Relaxed structures: Pm-3m AuZn(100) on I-42m Cu2CdGeTe4(001)

4 cells of AuZn(100) on 1 of Cu2CdGeTe4(001), with [001] along [100]; the film is strained by −2.0% and −2.0% in the plane and +3.9% along its normal. The learned potential PET-MAD placed the film on the substrate, for up to three pairs of terminations. DFT then relaxed up to 6 Å on each side of the interface, with the rest of the substrate held and the rest of the film rigid, and the same atoms of each slab alone.

The interface (16 Au, 4 Cd, 8 Cu, 4 Ge, 16 Te and 16 Zn atoms), relaxed in r2SCAN+rVV10:
64
Lattice="6.1527 0 0 0 6.1527 0 0 0 48" pbc="T T F"
Cu 3.08 0.031 6.52
Te 4.927 1.585 6.56
Te 1.264 4.595 6.562
Cd 3.074 3.067 8.135
Ge 6.15 6.15 8.251
Te 1.471 1.457 9.861
Te 4.674 4.692 9.859
Cu 3.076 0 11.193
Cu 0 3.076 11.193
Te 4.527 1.626 12.534
Te 1.626 4.527 12.534
Cd 0 0 14.178
Ge 3.076 3.076 14.178
Te 1.626 1.626 15.822
Te 4.527 4.527 15.822
Cu 3.076 0 17.162
Cu 0 3.076 17.162
Te 4.702 1.45 18.503
Te 1.45 4.702 18.503
Ge 0 0 20.146
Cd 3.076 3.076 20.146
Te 1.45 1.45 21.791
Te 4.702 4.702 21.791
Cu 3.076 0 23.131
Cu 0 3.076 23.131
Te 4.541 1.618 24.451
Te 1.644 4.513 24.48
Cd 6.055 6.033 26.058
Ge 3.12 3.064 26.166
Te 1.513 1.617 27.751
Te 4.444 4.688 27.92
Cu 0.342 3.45 29.065
Zn 2.09 4.903 30.174
Zn 5.201 1.772 30.346
Zn 2.247 1.986 30.276
Zn 5.483 5.237 30.372
Au 3.618 0.271 31.729
Au 3.757 3.485 31.784
Au 0.582 3.4 31.885
Au 0.765 0.458 32.022
Zn 5.184 1.885 33.507
Zn 2.298 1.99 33.529
Zn 2.221 4.925 33.517
Zn 5.266 5.019 33.481
Au 0.686 0.401 35.111
Au 3.733 0.359 35.119
Au 0.661 3.448 35.114
Au 3.781 3.478 35.16
Zn 2.214 1.923 36.748
Zn 5.29 1.923 36.748
Zn 2.214 4.999 36.748
Zn 5.29 4.999 36.748
Au 0.678 0.386 38.357
Au 3.754 0.386 38.357
Au 0.678 3.462 38.357
Au 3.754 3.462 38.357
Zn 2.211 1.921 40.047
Zn 5.288 1.921 40.047
Zn 2.211 4.997 40.047
Zn 5.288 4.997 40.047
Au 0.672 0.38 41.533
Au 3.748 0.38 41.533
Au 0.672 3.457 41.533
Au 3.748 3.457 41.533

The strained slab of Pm-3m AuZn(100) alone (16 Au and 16 Zn atoms), relaxed in r2SCAN+rVV10:
32
Lattice="6.1527 0 0 0 6.1527 0 0 0 25.6" pbc="T T F"
Zn 1.994 2.142 7.181
Zn 5.517 2.142 7.181
Zn 2.005 4.785 7.195
Zn 5.506 4.786 7.196
Au 3.756 0.395 8.029
Au 0.682 0.387 8.644
Au 3.754 3.449 8.64
Au 0.676 3.463 9.257
Zn 2.365 1.77 10.314
Zn 5.144 1.765 10.307
Zn 2.376 5.147 10.301
Zn 5.131 5.155 10.29
Au 0.681 0.365 11.934
Au 3.766 3.454 11.935
Au 3.759 0.376 12.106
Au 0.688 3.445 12.113
Zn 2.224 1.911 13.61
Zn 5.3 1.911 13.61
Zn 2.224 4.988 13.61
Zn 5.3 4.988 13.61
Au 0.688 0.374 15.219
Au 3.764 0.374 15.219
Au 0.688 3.451 15.219
Au 3.764 3.451 15.219
Zn 2.222 1.909 16.909
Zn 5.298 1.909 16.909
Zn 2.222 4.986 16.909
Zn 5.298 4.986 16.909
Au 0.682 0.369 18.395
Au 3.758 0.369 18.395
Au 0.682 3.445 18.395
Au 3.758 3.445 18.395

The interface (16 Au, 4 Cd, 8 Cu, 4 Ge, 16 Te and 16 Zn atoms), relaxed in r2SCAN+rVV10:
64
Lattice="6.1527 0 0 0 6.1527 0 0 0 50.4" pbc="T T F"
Cu 3.08 0.031 7.629
Te 4.927 1.585 7.669
Te 1.264 4.595 7.671
Cd 3.074 3.067 9.244
Ge 6.15 6.15 9.36
Te 1.471 1.457 10.97
Te 4.674 4.692 10.968
Cu 3.076 0 12.302
Cu 0 3.076 12.302
Te 4.527 1.626 13.643
Te 1.626 4.527 13.643
Cd 0 0 15.287
Ge 3.076 3.076 15.287
Te 1.626 1.626 16.931
Te 4.527 4.527 16.931
Cu 3.076 0 18.271
Cu 0 3.076 18.271
Te 4.702 1.45 19.612
Te 1.45 4.702 19.612
Ge 0 0 21.256
Cd 3.076 3.076 21.256
Te 1.45 1.45 22.9
Te 4.702 4.702 22.9
Cu 3.076 0 24.24
Cu 0 3.076 24.24
Te 4.532 1.621 25.583
Te 1.613 4.537 25.563
Cd 0.079 0.071 27.226
Ge 3.039 3.069 27.23
Te 4.505 4.59 28.809
Te 1.706 1.541 28.977
Cu 5.866 2.818 30.081
Au 4.148 1.245 31.504
Au 4.032 4.263 31.523
Au 0.947 1.127 31.682
Au 1.094 4.378 31.722
Zn 2.592 2.714 33.116
Zn 5.603 2.803 33.118
Zn 5.518 5.787 33.149
Zn 2.674 5.889 33.143
Au 0.996 1.209 34.728
Au 1.033 4.303 34.844
Au 4.071 4.269 34.836
Au 4.115 1.24 34.876
Zn 2.523 2.73 36.428
Zn 5.652 2.755 36.426
Zn 2.541 5.848 36.413
Zn 5.635 5.825 36.428
Au 1.01 1.212 38.029
Au 4.087 1.212 38.029
Au 1.01 4.288 38.029
Au 4.087 4.288 38.029
Zn 2.549 2.753 39.639
Zn 5.625 2.753 39.639
Zn 2.549 5.829 39.639
Zn 5.625 5.829 39.639
Au 1.009 1.213 41.289
Au 4.085 1.213 41.289
Au 1.009 4.29 41.289
Au 4.085 4.29 41.289
Zn 2.546 2.752 42.769
Zn 5.623 2.752 42.769
Zn 2.546 5.829 42.769
Zn 5.623 5.829 42.769

The strained slab of Pm-3m AuZn(100) alone (16 Au and 16 Zn atoms), relaxed in r2SCAN+rVV10:
32
Lattice="6.1527 0 0 0 6.1527 0 0 0 25.6" pbc="T T F"
Au 1.009 1.218 7.244
Au 4.086 1.218 7.244
Au 1.009 4.294 7.244
Au 4.086 4.294 7.244
Zn 2.548 2.756 8.724
Zn 5.624 2.756 8.724
Zn 2.548 5.832 8.724
Zn 5.624 5.832 8.724
Au 1.009 1.216 10.442
Au 4.085 1.216 10.442
Au 1.009 4.293 10.442
Au 4.085 4.293 10.442
Zn 2.548 2.754 12.026
Zn 5.624 2.754 12.026
Zn 2.548 5.83 12.026
Zn 5.624 5.83 12.026
Au 1.01 1.215 13.628
Au 4.086 1.215 13.628
Au 1.01 4.291 13.628
Au 4.086 4.291 13.628
Zn 2.548 2.756 15.238
Zn 5.625 2.756 15.238
Zn 2.548 5.832 15.238
Zn 5.625 5.832 15.238
Au 1.008 1.216 16.888
Au 4.085 1.216 16.888
Au 1.008 4.293 16.888
Au 4.085 4.293 16.888
Zn 2.546 2.756 18.368
Zn 5.622 2.756 18.368
Zn 2.546 5.832 18.368
Zn 5.622 5.832 18.368
